Relaxed surfaces of FeSbO4 (I41md)

Miller indices refer to the conventional cell with roughly a = 6.6 Å, c = 6.2 Å. A slab's termination, or an adsorbate's site, needn't be the most stable one. Unless it was free, the lattice is the bulk crystal's, which may come from another functional.

A (100) slab (8 Fe, 32 O and 8 Sb atoms), relaxed in r2SCAN+U:
48
Lattice="6.1899 0 0 0 6.5562 0 0 0 26.6973" pbc="T T F"
O 4.644 0 7.023
O 1.647 0 7.119
Fe 0.008 0 8.087
Sb 3.177 0 8.252
O 0.016 2.043 8.272
O 3.187 2.069 8.32
O 0.016 4.513 8.272
O 3.187 4.488 8.32
Fe 1.545 3.278 8.596
Sb 4.729 3.278 8.587
O 1.644 0 9.649
O 4.639 0 9.618
O 1.554 3.278 10.474
O 4.746 3.278 10.52
Fe 4.632 0 11.547
Sb 1.644 0 11.603
O 0.088 1.276 11.695
O 3.12 1.304 11.688
O 0.088 5.28 11.695
O 3.12 5.252 11.688
Sb 0.096 3.278 11.823
Fe 3.085 3.278 11.839
O 4.73 3.278 13.048
O 1.576 3.278 13.075
O 1.635 0 13.649
O 4.671 0 13.623
Sb 3.191 0 14.874
Fe 6.18 0 14.858
O 0.025 1.974 15.01
O 3.183 2.002 15.002
O 0.025 4.582 15.01
O 3.183 4.554 15.002
Sb 4.739 3.278 15.095
Fe 1.537 3.278 15.151
O 1.651 0 16.177
O 4.648 0 16.224
O 4.739 3.278 17.049
O 1.544 3.278 17.08
Sb 1.634 0 18.11
Fe 4.64 0 18.102
O 0.092 1.21 18.378
O 3.111 1.235 18.425
Sb 0.082 3.278 18.446
O 0.092 5.347 18.378
O 3.111 5.321 18.425
Fe 3.103 3.278 18.611
O 4.742 3.278 19.578
O 1.549 3.278 19.674

A (110) slab (6 Fe, 24 O and 6 Sb atoms), relaxed in r2SCAN+U:
36
Lattice="5.5741 0 0 -2.1372 5.1481 0 0 0 27.6963" pbc="T T F"
O 1.948 4.256 7.036
O 0.258 1.559 7.068
Fe 1.561 2.652 7.992
Sb 3.317 5.125 8.071
O 3.431 3.295 8.823
O 1.624 0.671 8.909
O 4.344 0.708 9.519
O 0.566 3.335 9.486
Fe 4.481 2.607 10.349
Sb 0.565 5.095 10.384
O 2.824 1.746 11.256
O -1.026 4.362 11.268
O 0.062 1.799 11.777
O 1.742 4.313 11.811
Fe 5.553 0.033 12.689
Sb 1.638 2.519 12.688
O 1.59 0.779 13.589
O 3.243 3.307 13.58
O 4.377 0.779 14.107
O 0.456 3.307 14.116
Fe 2.766 0.032 15.007
Sb 4.425 2.519 15.008
O 2.848 1.798 15.919
O -1.045 4.312 15.886
O 0.037 1.746 16.441
O 1.76 4.362 16.429
Fe 1.694 2.607 17.347
Sb 3.351 5.094 17.312
O 1.557 0.707 18.176
O 3.353 3.334 18.21
O 4.411 0.67 18.788
O 0.644 3.293 18.874
Sb 0.529 5.124 19.625
Fe 4.347 2.651 19.704
O 3.043 1.558 20.628
O -0.84 4.255 20.66

A (310) slab (10 Fe, 40 O and 10 Sb atoms), relaxed in r2SCAN+U with the first 24 atoms held:
60
Lattice="6.1899 0 0 -3.095 10.3663 0 0 0 25.2433" pbc="T T F"
O 0.092 4.309 11.075
O 3.114 4.335 11.067
O -1.528 9.958 11.287
O 1.64 9.967 11.312
Sb 1.64 3.11 11.475
Fe 4.63 3.11 11.475
O -1.455 6.62 11.638
O 1.567 6.628 11.664
O 0.092 1.911 11.875
O 3.114 1.885 11.883
Sb 0.092 0 12.512
Fe 3.083 0 12.512
O 0.019 8.482 13.14
O 3.187 8.456 13.149
O 1.64 3.747 13.386
O 4.662 3.738 13.36
Sb -1.455 7.256 13.548
Fe 1.535 7.256 13.548
O 1.567 0.408 13.737
O 4.734 0.4 13.711
O 3.187 6.057 13.948
O 0.019 6.031 13.957
Fe -0.012 4.147 14.585
Sb 3.187 4.147 14.585
O 4.657 2.093 7.097
O 1.651 2.068 7.17
Fe 0.018 2.022 8.192
Sb 3.175 2.067 8.324
O 0.016 0.113 8.743
O 3.194 0.107 8.767
O 1.577 5.833 9.188
O -1.421 5.878 9.25
Fe -1.533 9.328 9.489
Sb 1.643 9.372 9.458
O 1.632 2.431 9.607
O 4.655 2.455 9.579
O 3.133 8.142 9.594
O 0.095 8.193 9.646
Fe 3.133 6.127 10.249
Sb 0.103 6.178 10.38
O 3.18 2.247 15.303
O 0.015 2.262 15.355
O -1.46 7.922 15.411
O 1.555 7.937 15.448
Fe 1.544 0.932 15.572
Sb 4.723 0.993 15.563
O 1.641 4.489 15.781
O 4.662 4.503 15.824
O 0.084 10.323 16.153
O 3.111 10.298 16.212
Sb 0.08 8.236 16.766
Fe 3.094 8.261 16.914
O 0.09 6.336 17.368
O 3.104 6.351 17.501
Fe 4.667 4.951 17.716
Sb 1.628 5.056 17.685
O -1.462 8.697 17.804
O 1.555 8.712 17.909
O 3.115 3.964 18.266
O 0.108 4.062 18.308
